Relaxed structures from a DFT study of a Si dangling bond (backed by two Si and one O) near the interface of SiO2 on Si(001) (model 3)

They can include metastable forms and reference structures, such as a clean host or a free molecule. Learned potentials proposed many of the starting structures, and made any amorphous part.

A reaction's end (H7O70Si133, net moment 1 μB), relaxed in r2SCAN:
210
Lattice="10.8886 0 0 0 10.8886 0 0.5359 0.1607 30.0152" pbc="T T T"
O 2.821 8.199 0.143
O 8.34 2.708 0.229
Si 4.419 4.133 0.645
Si 1.675 7.115 0.638
Si 3.945 9.311 0.635
Si 7.278 1.56 0.789
Si 7.442 7.393 0.797
Si 9.13 9.091 0.772
Si 1.136 1.185 0.919
Si 9.421 3.769 0.892
Si 2.813 5.405 1.857
Si 2.857 0.028 1.983
Si 5.678 2.758 2.034
Si 8.326 5.532 1.969
Si 0.084 8.207 1.978
Si 5.564 8.213 1.962
Si 8.292 10.834 2.118
Si 10.831 2.594 2.309
Si 4.228 1.399 3.341
Si 1.483 4.069 3.34
Si 4.211 6.762 3.278
Si 6.974 4.166 3.389
Si 9.715 6.791 3.39
Si 1.444 9.57 3.356
Si 6.826 9.565 3.429
Si 9.548 1.228 3.62
Si 2.84 8.15 4.63
Si 2.852 2.735 4.699
Si 0.154 5.423 4.736
Si 5.551 5.468 4.716
Si 8.274 8.165 4.68
Si 5.518 0.044 4.769
Si 8.234 2.748 4.787
Si 0.139 10.832 4.837
Si 1.497 1.372 6.097
Si 6.88 1.394 6.135
Si 4.203 4.096 6.077
Si 9.664 4.071 6.099
Si 1.509 6.811 6.064
Si 6.925 6.823 6.075
Si 4.159 9.514 6.06
Si 9.618 9.479 6.118
Si 8.287 5.441 7.422
Si 2.854 5.458 7.439
Si 11.006 8.132 7.436
Si 5.55 8.183 7.423
Si 2.828 10.878 7.439
Si 8.274 10.895 7.443
Si 5.536 2.749 7.468
Si 11.015 2.714 7.457
Si 4.179 1.369 8.79
Si 9.64 1.357 8.822
Si 1.494 4.08 8.798
Si 6.933 4.094 8.808
Si 4.211 6.82 8.814
Si 9.654 6.778 8.795
Si 1.459 9.518 8.796
Si 6.899 9.546 8.8
Si 8.274 8.151 10.112
Si 5.534 10.928 10.149
Si 2.852 2.726 10.167
Si 8.278 2.729 10.184
Si 11.015 5.418 10.152
Si 5.585 5.455 10.168
Si 2.831 8.182 10.166
Si 11.003 10.873 10.171
Si 1.5 1.351 11.516
Si 6.867 1.395 11.539
Si 4.233 4.086 11.531
Si 9.666 4.083 11.542
Si 1.491 6.769 11.509
Si 6.951 6.813 11.529
Si 9.611 9.492 11.487
Si 4.179 9.585 11.518
Si 10.951 8.085 12.822
Si 5.569 8.221 12.813
Si 8.203 10.841 12.805
Si 11.045 2.705 12.863
Si 2.898 5.45 12.886
Si 8.312 5.451 12.915
Si 2.839 10.923 12.944
Si 5.553 2.771 12.98
Si 9.584 1.309 14.071
Si 1.421 9.431 14.124
Si 1.554 4.054 14.225
Si 4.27 6.89 14.204
Si 6.959 4.157 14.341
Si 9.657 6.79 14.325
Si 6.877 9.523 14.255
Si 4.194 1.409 14.378
Si 10.876 10.748 15.384
Si 8.366 2.675 15.535
Si 2.806 8.175 15.522
Si 11.095 5.391 15.59
Si 8.261 8.195 15.639
Si 5.758 5.758 15.65
Si 5.573 10.903 15.678
Si 3.041 2.975 15.755
O 1.062 0.881 16.09
Si 10.103 3.645 16.781
Si 7.257 1.149 16.932
Si 4.211 4.63 16.867
Si 1.784 6.562 16.894
Si 3.997 9.627 16.895
Si 9.399 9.758 16.91
Si 0.816 2.006 17.229
O 2.332 2.604 17.249
Si 6.915 7.128 17.251
O 3.007 5.609 17.434
O 8.341 10.908 17.444
H 3.092 10.556 17.63
O 5.004 4.005 18.148
O 6.74 1.988 18.239
H 9.713 4.019 18.154
O 1.068 7.209 18.21
O 9.983 8.997 18.246
Si 5.389 8.535 18.379
O 11.19 1.207 18.543
Si 6.303 3.405 18.886
O 7.551 4.45 18.903
O 9.554 6.437 18.966
Si 10.612 7.677 18.959
Si 7.977 6.017 19.131
O 6.007 9.815 19.235
O 4.8 7.51 19.536
Si 10.918 1.23 20.129
O 5.84 3.139 20.399
O 9.331 1.173 20.505
O 11.039 8.119 20.459
O 4.674 0.789 20.733
O 0.67 2.598 20.673
O 7.711 6.292 20.731
Si 5.664 10.403 20.71
O 0.701 10.77 20.746
O 3.256 2.949 21.04
Si 4.581 7.673 21.137
Si 4.723 2.33 21.232
O 1.596 4.968 21.389
Si 10.939 9.433 21.396
O 7.042 10.894 21.376
O 3.051 7.271 21.471
O 4.929 9.209 21.537
Si 8.601 0.251 21.631
Si 1.777 3.348 21.566
O 9.36 9.71 21.664
O 5.53 6.7 22.007
Si 7.013 6.093 22.183
Si 2.342 6.078 22.298
O 6.961 4.538 22.663
O 5.228 2.471 22.77
O 0.803 9.17 22.795
O 8.755 0.971 23.065
O 1.496 2.853 23.078
O 3.492 5.248 23.087
O 1.371 6.696 23.429
O 7.745 6.921 23.374
Si 6.195 3.463 23.613
H 1.922 3.304 23.813
Si 0.69 8.06 23.959
O 10.046 7.736 24.266
Si 8.112 1.2 24.518
O 7.21 2.547 24.479
Si 3.919 5.13 24.627
O 5.293 4.295 24.676
Si 8.616 7.189 24.708
O 7.226 10.783 24.943
O 2.687 4.301 25.3
O 4.1 6.579 25.303
O 1.379 8.606 25.3
O 9.347 1.426 25.543
O 8.789 5.791 25.534
O 7.972 8.326 25.679
O 5.462 8.834 25.739
Si 6.92 9.533 25.936
H 2.845 10.581 25.899
O 0.796 2.675 26.186
Si 4.575 7.651 26.421
Si 2.163 9.41 26.461
Si 2.077 3.564 26.595
Si 10.19 2.21 26.666
O 9.391 3.585 27.02
Si 9.025 5.168 27.008
O 3.27 8.364 27.065
O 3.252 2.626 27.194
O 5.449 4.133 27.4
O 6.977 10.144 27.444
O 5.437 6.816 27.524
O 1.119 9.922 27.594
O 5.458 1.428 27.747
O 1.707 4.696 27.689
O 10.253 5.974 27.725
O 10.402 1.17 27.899
Si 4.678 2.817 27.917
O 7.682 5.399 27.864
Si 6.097 5.457 28.108
Si 6.208 0.193 28.514
Si 0.637 5.505 28.599
Si 11.032 10.727 28.603
O 9.908 9.727 29.198
O 1.411 6.716 29.309
O 5.118 10.187 29.307
H 7.678 7.32 29.379
O 7.263 0.898 29.498
O 4.347 3.167 29.51
H 3.023 2.906 29.657
H 1.358 3.321 29.712
O 11.026 4.383 29.687
O 5.794 5.337 29.699
O 2.034 2.584 29.75
O 0.967 0.285 29.929

A reaction's end (H7O70Si133, net moment 1 μB), relaxed in r2SCAN:
210
Lattice="10.8886 0 0 0 10.8886 0 0.5359 0.1607 30.0152" pbc="T T T"
O 0.231 0.041 0
O 2.83 8.142 0.141
O 8.293 2.692 0.246
Si 4.409 4.147 0.587
Si 1.657 7.08 0.601
Si 3.972 9.242 0.592
H 3.757 0.988 0.658
Si 1.104 1.232 0.692
Si 9.104 9.069 0.74
Si 7.242 1.538 0.792
Si 9.388 3.787 0.827
Si 7.425 7.363 0.795
Si 2.969 0.178 1.735
Si 2.822 5.406 1.848
Si 0.077 8.199 1.944
Si 5.638 2.759 2.029
Si 8.295 5.511 1.988
Si 5.57 8.188 1.981
Si 8.297 10.827 2.11
Si 10.879 2.628 2.188
Si 1.481 4.072 3.312
Si 4.204 6.754 3.282
Si 1.442 9.573 3.305
Si 4.217 1.395 3.354
Si 6.944 4.156 3.387
Si 9.707 6.788 3.374
Si 6.83 9.566 3.426
Si 9.6 1.266 3.537
Si 2.835 8.171 4.62
Si 2.838 2.736 4.706
Si 0.157 5.43 4.727
Si 5.54 5.46 4.734
Si 8.274 8.164 4.694
Si 5.519 0.043 4.779
Si 8.255 2.738 4.763
Si 0.147 10.849 4.799
Si 1.489 1.371 6.097
Si 6.895 1.394 6.127
Si 4.191 4.093 6.089
Si 9.665 4.074 6.09
Si 1.505 6.823 6.057
Si 6.92 6.818 6.084
Si 4.159 9.517 6.066
Si 9.626 9.498 6.105
Si 8.288 5.44 7.43
Si 2.846 5.466 7.449
Si 11.007 8.147 7.437
Si 5.546 8.182 7.436
Si 2.826 10.883 7.447
Si 5.543 2.749 7.469
Si 11.009 2.714 7.463
Si 8.278 10.899 7.453
Si 4.183 1.372 8.795
Si 9.639 1.361 8.834
Si 1.488 4.083 8.805
Si 6.932 4.096 8.817
Si 4.208 6.821 8.826
Si 9.654 6.786 8.796
Si 1.459 9.524 8.805
Si 6.898 9.548 8.807
Si 8.272 8.153 10.122
Si 2.853 2.73 10.174
Si 8.276 2.732 10.196
Si 11.011 5.424 10.16
Si 5.583 5.457 10.179
Si 2.829 8.186 10.178
Si 5.534 10.93 10.16
Si 11.003 10.877 10.183
Si 1.5 1.357 11.525
Si 6.864 1.398 11.55
Si 4.231 4.089 11.541
Si 1.488 6.772 11.519
Si 6.948 6.816 11.54
Si 9.609 9.495 11.497
Si 4.177 9.588 11.529
Si 9.662 4.089 11.552
Si 10.947 8.087 12.832
Si 5.566 8.223 12.824
Si 8.2 10.844 12.815
Si 11.042 2.71 12.872
Si 2.894 5.453 12.896
Si 8.309 5.455 12.928
Si 5.551 2.775 12.99
Si 2.837 10.927 12.954
Si 9.579 1.314 14.08
Si 1.416 9.434 14.132
Si 1.55 4.059 14.236
Si 4.265 6.894 14.214
Si 9.654 6.793 14.337
Si 6.875 9.526 14.263
Si 4.191 1.414 14.386
Si 6.956 4.161 14.353
Si 10.873 10.753 15.392
Si 8.363 2.679 15.549
Si 2.797 8.177 15.531
Si 11.091 5.394 15.603
Si 8.259 8.199 15.648
Si 5.753 5.764 15.659
Si 5.57 10.906 15.683
Si 3.038 2.98 15.762
O 1.062 0.89 16.086
Si 10.104 3.645 16.795
Si 7.251 1.151 16.941
Si 4.205 4.636 16.874
Si 1.775 6.568 16.91
Si 3.99 9.634 16.895
Si 9.397 9.762 16.919
Si 0.818 2.004 17.238
O 2.332 2.606 17.254
Si 6.911 7.132 17.257
O 3.001 5.614 17.44
O 8.338 10.911 17.447
H 3.085 10.564 17.628
O 4.997 4.003 18.148
O 6.727 1.986 18.246
H 9.719 4.023 18.168
O 1.059 7.211 18.226
O 9.979 9 18.252
Si 5.382 8.543 18.375
O 11.196 1.194 18.544
Si 6.296 3.407 18.89
O 7.549 4.447 18.88
O 9.542 6.444 18.976
Si 10.602 7.682 18.977
Si 7.968 6.011 19.136
O 5.999 9.826 19.221
O 4.787 7.519 19.525
Si 10.916 1.231 20.132
O 5.836 3.156 20.404
O 9.325 1.176 20.488
O 11.021 8.13 20.475
O 4.665 0.809 20.706
O 0.667 2.605 20.659
O 7.684 6.264 20.729
Si 5.651 10.419 20.696
O 0.695 10.774 20.76
O 3.247 2.966 21.028
Si 4.561 7.689 21.127
Si 4.711 2.343 21.228
O 1.579 4.98 21.386
Si 10.926 9.444 21.419
O 7.032 10.902 21.357
O 3.031 7.28 21.451
O 4.903 9.229 21.515
Si 8.587 0.27 21.625
Si 1.768 3.359 21.562
O 9.348 9.729 21.678
O 5.512 6.724 21.997
Si 6.984 6.096 22.188
Si 2.334 6.089 22.292
O 6.904 4.554 22.698
O 5.21 2.463 22.766
O 0.786 9.178 22.817
O 8.729 1.017 23.042
O 1.488 2.855 23.068
O 3.489 5.259 23.071
O 7.738 6.945 23.344
O 1.379 6.711 23.431
Si 6.149 3.459 23.638
H 1.862 3.332 23.818
Si 0.685 8.06 23.979
O 10.045 7.708 24.269
Si 8.096 1.212 24.508
O 7.175 2.547 24.492
Si 3.864 5.127 24.627
O 5.216 4.256 24.699
Si 8.601 7.179 24.691
O 7.223 10.773 24.898
O 2.587 4.345 25.27
O 4.09 6.575 25.296
O 1.365 8.609 25.323
O 9.34 1.436 25.518
O 8.725 5.761 25.485
O 7.97 8.323 25.658
O 5.461 8.827 25.753
Si 6.923 9.534 25.912
H 2.836 10.57 25.953
O 0.806 2.634 26.215
Si 4.58 7.63 26.425
Si 2.157 9.39 26.498
Si 2.078 3.556 26.596
Si 10.185 2.194 26.665
O 9.393 3.581 27
Si 9.057 5.174 26.961
O 3.35 2.682 27.062
O 3.272 8.336 27.078
O 5.608 4.075 27.411
O 7.015 10.18 27.4
O 10.343 6 27.536
O 5.458 6.773 27.501
O 1.116 9.887 27.645
O 1.735 4.668 27.712
O 5.412 1.393 27.823
O 10.335 1.109 27.872
Si 4.701 2.832 27.917
O 7.763 5.454 27.888
Si 6.168 5.441 28.103
Si 0.626 5.497 28.542
Si 6.206 11.037 28.507
Si 10.963 10.682 28.599
O 9.83 9.648 29.15
O 5.191 10.006 29.24
O 1.405 6.707 29.274
O 1.944 2.318 29.405
H 7.655 7.33 29.376
O 7.242 0.833 29.531
H 2.724 2.891 29.481
O 4.313 3.279 29.453
O 10.797 4.534 29.608
O 5.848 5.357 29.702

A reaction's end (H7O70Si133, net moment 1 μB), relaxed in HSE06:
210
Lattice="10.8886 0 0 0 10.8886 0 0.5359 0.1607 30.0152" pbc="T T T"
O 2.797 8.182 0.166
O 8.265 2.681 0.29
H 1.396 3.643 0.447
Si 1.644 7.082 0.608
Si 3.931 9.277 0.648
Si 4.431 4.086 0.67
Si 7.198 1.537 0.797
Si 9.362 3.789 0.803
Si 7.501 7.39 0.803
Si 9.204 9.132 0.8
Si 1.391 1.235 0.865
Si 2.87 5.434 1.869
Si 8.316 5.512 2.022
Si 0.116 8.185 2.019
Si 5.597 8.197 1.958
Si 10.919 2.636 2.146
Si 5.677 2.753 2.112
Si 2.861 10.829 2.077
Si 8.284 10.842 2.119
Si 1.505 4.092 3.318
Si 4.236 6.771 3.306
Si 4.229 1.371 3.378
Si 6.974 4.161 3.447
Si 9.719 6.779 3.414
Si 1.46 9.518 3.427
Si 6.84 9.558 3.434
Si 9.619 1.286 3.515
Si 2.845 2.734 4.71
Si 2.867 8.129 4.7
Si 8.278 8.161 4.712
Si 5.539 0.031 4.801
Si 8.295 2.741 4.788
Si 0.176 5.419 4.755
Si 5.556 5.47 4.761
Si 0.136 10.86 4.821
Si 1.497 1.374 6.108
Si 6.922 1.387 6.134
Si 4.202 4.088 6.096
Si 9.69 4.072 6.12
Si 1.527 6.79 6.102
Si 6.934 6.82 6.109
Si 4.181 9.513 6.1
Si 9.628 9.501 6.119
Si 8.304 5.439 7.443
Si 11.02 8.143 7.44
Si 0.139 2.711 7.485
Si 5.561 2.744 7.466
Si 2.863 5.44 7.479
Si 5.563 8.18 7.463
Si 2.836 10.884 7.456
Si 8.287 10.893 7.471
Si 4.197 1.372 8.794
Si 9.651 1.355 8.843
Si 1.504 4.071 8.828
Si 6.944 4.091 8.818
Si 4.22 6.813 8.838
Si 9.669 6.786 8.801
Si 1.469 9.52 8.806
Si 6.911 9.547 8.825
Si 8.288 8.149 10.125
Si 2.871 2.72 10.18
Si 8.284 2.728 10.196
Si 5.596 5.45 10.18
Si 11.023 5.425 10.162
Si 2.835 8.181 10.179
Si 5.542 10.93 10.161
Si 11.015 10.87 10.183
Si 1.514 1.346 11.519
Si 6.871 1.397 11.549
Si 4.243 4.085 11.538
Si 9.67 4.088 11.543
Si 1.496 6.77 11.521
Si 6.96 6.812 11.532
Si 9.621 9.491 11.494
Si 4.183 9.586 11.521
Si 11.054 2.707 12.85
Si 10.954 8.086 12.829
Si 5.573 8.219 12.806
Si 8.21 10.838 12.803
Si 2.905 5.448 12.886
Si 8.316 5.451 12.915
Si 2.846 10.92 12.947
Si 5.557 2.772 12.985
Si 9.596 1.312 14.053
Si 1.426 9.434 14.124
Si 1.556 4.051 14.214
Si 4.277 6.889 14.194
Si 6.878 9.522 14.243
Si 6.962 4.161 14.335
Si 9.653 6.791 14.322
Si 4.194 1.407 14.375
Si 10.873 10.75 15.373
Si 8.375 2.675 15.507
Si 2.814 8.173 15.508
Si 11.098 5.39 15.567
Si 5.756 5.759 15.641
Si 8.242 8.187 15.629
Si 3.032 2.969 15.747
Si 5.577 10.9 15.662
O 1.045 0.87 16.108
Si 10.102 3.649 16.754
Si 7.263 1.153 16.901
Si 4.207 4.625 16.85
Si 1.785 6.558 16.867
Si 4 9.632 16.875
Si 9.386 9.753 16.88
Si 0.806 2.011 17.23
O 2.322 2.603 17.234
Si 6.894 7.134 17.246
O 3.004 5.604 17.404
O 8.337 10.907 17.409
H 3.087 10.565 17.589
O 5.009 4.009 18.124
H 9.689 4.038 18.114
O 6.749 2.008 18.191
O 1.06 7.206 18.169
O 9.983 8.989 18.2
Si 5.362 8.541 18.381
O 11.169 1.247 18.553
Si 6.304 3.408 18.863
O 7.544 4.461 18.891
O 9.549 6.438 18.921
Si 10.607 7.674 18.921
Si 7.976 6.024 19.108
O 5.969 9.819 19.238
O 4.751 7.522 19.522
Si 10.906 1.235 20.141
O 5.84 3.112 20.364
O 11.04 8.12 20.412
O 9.323 1.171 20.524
O 0.661 2.59 20.701
O 7.715 6.334 20.693
Si 5.646 10.39 20.725
O 0.692 10.762 20.72
O 4.671 0.784 20.775
O 3.257 2.947 21.005
Si 4.556 7.66 21.129
Si 4.722 2.338 21.224
O 1.595 4.941 21.426
Si 10.933 9.422 21.361
O 7.039 10.862 21.366
O 3.039 7.239 21.484
O 4.908 9.192 21.536
Si 8.594 0.222 21.628
Si 1.79 3.323 21.579
O 9.355 9.686 21.617
O 5.525 6.681 21.962
Si 7.026 6.125 22.148
Si 2.331 6.059 22.33
O 7.007 4.567 22.608
O 5.221 2.544 22.752
O 0.79 9.15 22.756
O 8.744 0.898 23.077
O 1.555 2.787 23.079
O 3.475 5.246 23.133
O 7.735 6.987 23.322
O 1.338 6.688 23.427
Si 6.23 3.513 23.571
H 2.047 3.162 23.812
Si 0.67 8.064 23.941
O 10.029 7.76 24.263
O 7.229 2.566 24.407
Si 8.083 1.2 24.508
O 5.383 4.378 24.645
Si 3.95 5.102 24.656
Si 8.58 7.241 24.679
O 7.147 10.829 24.958
O 1.387 8.635 25.249
O 2.83 4.123 25.318
O 4.04 6.544 25.356
O 9.306 1.447 25.532
O 8.685 5.841 25.491
O 7.948 8.397 25.634
O 5.432 8.799 25.748
H 2.88 10.587 25.843
Si 6.862 9.559 25.932
O 0.782 2.653 26.132
Si 4.53 7.636 26.446
Si 2.158 9.442 26.411
Si 10.159 2.264 26.622
Si 1.993 3.613 26.592
O 9.399 3.666 26.927
Si 8.973 5.239 26.969
O 3.233 8.388 27.057
O 5.303 4.108 27.44
O 1.446 4.892 27.387
O 6.893 10.168 27.443
O 3.026 2.773 27.54
O 1.087 9.997 27.491
O 5.369 6.796 27.56
O 5.273 1.387 27.707
O 10.139 6.143 27.653
O 7.596 5.356 27.807
O 10.347 1.233 27.868
Si 4.573 2.798 28.056
Si 6.024 5.415 28.109
Si 6.097 0.215 28.498
Si 0.515 5.572 28.536
Si 11.112 10.857 28.548
H 2.525 3.682 29.091
O 1.287 6.773 29.312
O 10.069 9.864 29.294
O 5.066 10.176 29.33
H 7.753 7.283 29.39
O 7.129 0.953 29.49
O 10.608 4.535 29.492
O 1.22 0.548 29.68
O 4.534 3.009 29.66
O 2.249 4.35 29.73
O 5.779 5.31 29.713

A reaction's end (H7O70Si133, net moment 1 μB), relaxed in HSE06:
210
Lattice="10.8886 0 0 0 10.8886 0 0.5359 0.1607 30.0152" pbc="T T T"
O 0.248 0.047 0.016
O 2.825 8.217 0.153
O 8.324 2.707 0.274
Si 4.484 4.099 0.574
H 1.756 4.394 0.564
Si 1.659 7.136 0.571
Si 3.946 9.329 0.631
Si 1.167 1.194 0.727
Si 7.275 1.548 0.792
Si 9.416 3.805 0.846
Si 7.444 7.363 0.818
Si 9.13 9.071 0.755
Si 2.611 5.179 1.563
Si 2.808 0.024 1.962
Si 8.301 5.508 2.019
Si 0.085 8.193 1.974
Si 5.569 8.212 1.957
Si 5.68 2.748 2.051
Si 8.306 10.822 2.109
Si 10.912 2.621 2.187
Si 4.206 1.381 3.319
Si 4.242 6.805 3.315
Si 1.438 9.562 3.349
Si 1.48 4.062 3.351
Si 6.955 4.151 3.418
Si 9.714 6.782 3.393
Si 6.836 9.565 3.423
Si 9.61 1.267 3.524
Si 2.856 2.731 4.707
Si 0.163 5.428 4.748
Si 5.542 5.46 4.74
Si 2.825 8.155 4.65
Si 8.274 8.163 4.695
Si 5.515 0.042 4.761
Si 8.27 2.728 4.77
Si 0.132 10.851 4.815
Si 1.495 1.37 6.096
Si 6.895 1.386 6.118
Si 4.195 4.091 6.092
Si 9.671 4.068 6.099
Si 1.507 6.811 6.08
Si 6.926 6.82 6.088
Si 4.164 9.519 6.066
Si 9.62 9.497 6.112
Si 8.292 5.436 7.43
Si 11.005 8.145 7.439
Si 5.547 8.182 7.433
Si 2.828 10.882 7.446
Si 5.551 2.746 7.463
Si 11.016 2.711 7.464
Si 2.848 5.455 7.457
Si 8.271 10.895 7.452
Si 4.186 1.372 8.787
Si 9.638 1.357 8.826
Si 1.489 4.078 8.808
Si 6.935 4.092 8.811
Si 4.209 6.819 8.822
Si 9.655 6.784 8.794
Si 1.459 9.522 8.8
Si 6.897 9.546 8.806
Si 8.272 8.149 10.114
Si 2.856 2.726 10.167
Si 8.277 2.728 10.188
Si 11.011 5.424 10.154
Si 5.585 5.454 10.168
Si 2.827 8.183 10.17
Si 5.533 10.929 10.152
Si 11.002 10.874 10.172
Si 1.5 1.351 11.51
Si 6.864 1.395 11.541
Si 4.232 4.087 11.527
Si 9.66 4.087 11.538
Si 1.487 6.771 11.512
Si 6.947 6.813 11.526
Si 9.609 9.492 11.484
Si 4.174 9.586 11.515
Si 11.042 2.708 12.848
Si 10.946 8.089 12.821
Si 5.562 8.22 12.804
Si 8.202 10.838 12.8
Si 2.896 5.45 12.88
Si 8.305 5.452 12.909
Si 2.835 10.923 12.938
Si 5.548 2.773 12.975
Si 9.585 1.313 14.056
Si 1.416 9.437 14.121
Si 1.547 4.054 14.208
Si 4.265 6.891 14.195
Si 6.87 9.52 14.242
Si 6.951 4.161 14.331
Si 9.646 6.792 14.315
Si 4.186 1.409 14.367
Si 10.864 10.749 15.376
Si 8.361 2.676 15.512
Si 2.802 8.175 15.512
Si 11.09 5.392 15.565
Si 5.748 5.76 15.64
Si 8.238 8.184 15.628
Si 3.024 2.973 15.738
Si 5.568 10.901 15.657
O 1.037 0.866 16.113
Si 10.096 3.649 16.752
Si 4.195 4.628 16.846
Si 7.249 1.152 16.906
Si 1.77 6.561 16.876
Si 3.998 9.628 16.877
Si 9.378 9.751 16.884
Si 0.803 2.012 17.231
O 2.317 2.606 17.225
Si 6.899 7.122 17.248
O 2.993 5.607 17.404
O 8.329 10.907 17.407
H 3.091 10.56 17.6
O 4.996 4.003 18.115
H 9.693 4.046 18.112
O 6.726 1.995 18.201
O 1.043 7.201 18.183
O 9.97 8.987 18.207
Si 5.377 8.539 18.373
O 11.179 1.256 18.563
Si 6.287 3.403 18.863
O 7.538 4.443 18.872
Si 10.596 7.68 18.942
O 9.536 6.444 18.957
Si 7.967 6.003 19.125
O 5.992 9.817 19.221
O 4.78 7.521 19.522
Si 10.915 1.249 20.151
O 5.817 3.138 20.369
O 11.03 8.14 20.429
O 9.329 1.188 20.524
O 4.671 0.791 20.716
O 0.67 2.604 20.71
O 7.699 6.254 20.719
Si 5.657 10.405 20.699
O 0.695 10.777 20.738
O 3.25 2.946 21.059
Si 4.572 7.678 21.125
Si 4.718 2.328 21.225
O 1.593 4.969 21.428
Si 10.932 9.441 21.386
O 7.041 10.886 21.351
O 3.049 7.263 21.461
O 4.915 9.215 21.519
Si 8.592 0.251 21.634
Si 1.779 3.35 21.604
O 9.356 9.715 21.646
O 5.534 6.716 21.983
Si 7.005 6.091 22.179
Si 2.348 6.088 22.318
O 5.248 2.452 22.748
O 6.923 4.551 22.689
O 0.79 9.172 22.783
O 8.733 0.95 23.072
O 1.508 2.849 23.109
O 3.499 5.266 23.101
O 7.761 6.937 23.333
O 1.395 6.729 23.444
Si 6.175 3.45 23.624
H 1.872 3.328 23.858
Si 0.692 8.083 23.968
O 10.054 7.73 24.263
Si 8.119 1.206 24.534
O 7.206 2.542 24.474
Si 3.891 5.116 24.647
O 5.235 4.233 24.685
Si 8.618 7.184 24.681
O 7.244 10.792 24.985
O 2.618 4.347 25.307
O 4.135 6.557 25.315
O 1.367 8.66 25.3
O 9.375 1.455 25.522
O 8.758 5.768 25.472
O 7.975 8.319 25.651
O 5.473 8.826 25.758
Si 6.934 9.522 25.949
H 2.854 10.592 25.961
O 0.835 2.65 26.255
Si 4.592 7.634 26.431
Si 2.165 9.411 26.49
Si 2.106 3.571 26.638
Si 10.211 2.205 26.679
Si 9.079 5.183 26.949
O 9.411 3.59 27
O 3.378 2.698 27.101
O 3.273 8.342 27.054
O 5.605 4.113 27.388
O 10.361 6.007 27.52
O 5.463 6.798 27.528
O 6.996 10.102 27.469
O 1.13 9.904 27.644
O 5.506 1.402 27.691
O 1.749 4.684 27.746
O 10.355 1.115 27.882
Si 4.771 2.82 27.884
O 7.774 5.472 27.857
Si 6.185 5.458 28.093
Si 6.222 0.189 28.5
Si 0.636 5.536 28.55
Si 10.987 10.691 28.613
O 1.382 6.792 29.243
O 9.86 9.653 29.169
O 5.131 10.201 29.319
O 2.106 2.225 29.439
H 7.699 7.298 29.401
O 7.256 0.899 29.506
H 2.899 2.771 29.531
O 4.501 3.132 29.473
O 10.779 4.595 29.618
O 5.881 5.338 29.69
